Relaxed structures: Ccce AuSn4(001) on R-3m Sb(0001)

3 cells of AuSn4(001) on 7 of Sb(0001), with [310] along [41-50]; the film is strained by +1.2% and −2.9% in the plane and +1.1% along its normal. The learned potential PET-MAD placed the film on the substrate, for up to three pairs of terminations. DFT then relaxed up to 6 Å on each side of the interface, with the rest of the substrate held and the rest of the film rigid, and the same atoms of each slab alone.

The interface (12 Au, 56 Sb and 48 Sn atoms), relaxed in r2SCAN+rVV10:
116
Lattice="-2.1648 11.2488 0 -8.6593 -7.4992 0 0 0 40.32" pbc="T T F"
Sb -8.659 -7.494 6.505
Sb -6.494 -3.744 6.505
Sb -8.659 0.005 6.505
Sb -4.329 0.005 6.505
Sb -6.494 3.755 6.505
Sb -2.164 3.755 6.505
Sb -4.329 7.504 6.505
Sb -8.656 -2.495 8.007
Sb -4.327 -2.495 8.007
Sb -6.492 1.255 8.007
Sb -2.162 1.255 8.007
Sb -8.656 5.004 8.007
Sb -4.327 5.004 8.007
Sb -2.162 8.754 8.007
Sb -8.654 -4.996 10.326
Sb -6.49 -1.246 10.326
Sb -2.16 -1.246 10.326
Sb -8.654 2.503 10.326
Sb -4.325 2.503 10.326
Sb -6.49 6.253 10.326
Sb -2.16 6.253 10.326
Sb -6.495 -3.75 11.816
Sb -8.659 0 11.816
Sb -4.33 0 11.816
Sb 0 0 11.816
Sb -6.495 3.75 11.816
Sb -2.165 3.75 11.816
Sb -4.33 7.499 11.816
Sb -8.659 -2.5 14.078
Sb -4.33 -2.5 14.078
Sb -6.495 1.25 14.078
Sb -2.165 1.25 14.078
Sb -8.659 5 14.078
Sb -4.33 5 14.078
Sb -2.165 8.749 14.078
Sb -8.671 -4.999 15.603
Sb -2.171 -1.259 15.594
Sb -6.474 -1.239 15.611
Sb -8.672 2.506 15.603
Sb -4.339 2.485 15.606
Sb -6.498 6.246 15.582
Sb -2.168 6.24 15.58
Sb -8.656 -0.153 17.762
Sb -4.313 -0.032 17.806
Sb -6.472 3.833 17.84
Sb -4.373 7.469 17.79
Sb -8.617 -7.413 17.866
Sb -6.496 -3.773 17.935
Sb -2.112 3.744 17.87
Sb -6.536 1.23 19.179
Sb -2.138 8.728 19.178
Sb -4.299 -2.513 19.416
Sb -4.305 4.987 19.413
Sb -8.666 -2.542 19.478
Sb -2.167 1.312 19.476
Sb -8.639 4.993 19.477
Sn -4.087 2.465 21.789
Sn -9.051 -5.395 21.892
Sn -5.262 6.944 21.914
Sn -6.29 -4.01 21.995
Sn -6.624 0.91 22.133
Sn -2.622 8.419 22.082
Au -6.685 -1.581 23.205
Au -2.498 10.922 23.153
Au -4.643 4.664 23.328
Sn -9.343 -0.795 23.645
Sn -8.559 2.584 23.668
Sn -2.913 0.507 23.782
Sn -1.938 3.924 23.789
Sn -4.068 -2.288 23.951
Sn -7.306 5.306 24.022
Sn -8.509 -6.033 25.204
Sn -7.195 -3.443 25.189
Sn -4.2 6.572 25.25
Sn -6.368 0.241 25.303
Sn -4.996 2.769 25.276
Sn -2.868 9.13 25.265
Au -8.957 0.918 26.066
Au -2.401 2.161 26.134
Au -6.792 7.176 26.188
Sn -8.595 -1.757 27.267
Sn -4.957 -1.417 27.267
Sn -2.101 -0.507 27.267
Sn -9.286 3.583 27.267
Sn -6.431 4.492 27.267
Sn -2.792 4.832 27.267
Sn -6.432 -4.261 28.39
Sn -7.121 1.08 28.394
Sn -4.267 1.988 28.39
Sn -0.626 2.33 28.394
Sn -4.956 7.33 28.394
Sn -2.103 8.237 28.39
Au -6.773 -1.589 29.471
Au -4.608 4.66 29.471
Au -2.443 10.91 29.471
Sn -4.237 -2.229 30.499
Sn -9.314 -0.948 30.483
Sn -2.819 0.302 30.483
Sn -8.567 2.77 30.499
Sn -2.072 4.02 30.499
Sn -7.149 5.301 30.483
Sn -8.456 -6.127 31.794
Sn -7.256 -3.326 31.779
Sn -6.291 0.123 31.794
Sn -5.091 2.923 31.779
Sn -4.127 6.372 31.794
Sn -2.926 9.172 31.779
Au -8.939 0.902 32.498
Au -2.444 2.152 32.498
Au -6.774 7.151 32.498
Sn -5.079 -1.732 33.805
Sn -8.472 -1.478 33.795
Sn -1.978 -0.228 33.795
Sn -9.408 3.268 33.805
Sn -2.914 4.518 33.805
Sn -6.307 4.771 33.795

The strained slab of Ccce AuSn4(001) alone (12 Au and 48 Sn atoms), relaxed in r2SCAN+rVV10:
60
Lattice="-2.1648 11.2488 0 -8.6593 -7.4992 0 0 0 25.6" pbc="T T F"
Sn -3.818 2.453 6.783
Sn -5.347 6.909 6.794
Sn -6.322 -3.99 6.92
Sn -0.681 2.098 6.933
Sn -2.625 8.474 7.144
Sn -6.537 0.884 7.171
Au -6.685 -1.614 8.212
Au -4.592 4.673 8.164
Au -2.495 10.96 8.211
Sn -9.322 -0.712 8.703
Sn -8.521 2.563 8.72
Sn -4.054 -2.378 8.912
Sn -2.963 0.477 8.897
Sn -1.894 3.98 8.977
Sn -7.291 5.371 8.965
Sn -8.55 -5.962 10.211
Sn -7.14 -3.452 10.2
Sn -4.968 2.821 10.172
Sn -4.228 6.507 10.189
Sn -2.845 9.055 10.245
Sn -6.354 0.272 10.262
Au -8.931 0.912 11.152
Au -2.437 2.157 11.233
Au -6.763 7.165 11.236
Sn -8.583 -1.759 12.288
Sn -4.944 -1.418 12.289
Sn -2.089 -0.509 12.288
Sn -9.274 3.581 12.289
Sn -6.418 4.49 12.288
Sn -2.779 4.831 12.289
Sn -6.42 -4.263 13.412
Sn -7.108 1.079 13.416
Sn -4.255 1.986 13.412
Sn -0.614 2.329 13.416
Sn -4.944 7.328 13.416
Sn -2.09 8.236 13.412
Au -6.761 -1.591 14.492
Au -4.596 4.658 14.492
Au -2.431 10.908 14.492
Sn -4.225 -2.231 15.52
Sn -9.302 -0.95 15.504
Sn -2.807 0.3 15.504
Sn -8.554 2.769 15.52
Sn -2.06 4.019 15.52
Sn -7.137 5.299 15.504
Sn -8.444 -6.128 16.816
Sn -7.243 -3.328 16.8
Sn -6.279 0.121 16.816
Sn -5.079 2.921 16.8
Sn -4.114 6.37 16.816
Sn -2.914 9.171 16.8
Au -8.927 0.9 17.52
Au -2.432 2.15 17.52
Au -6.762 7.149 17.52
Sn -5.066 -1.733 18.826
Sn -8.46 -1.48 18.816
Sn -1.965 -0.23 18.816
Sn -9.396 3.266 18.826
Sn -2.901 4.516 18.826
Sn -6.295 4.769 18.816
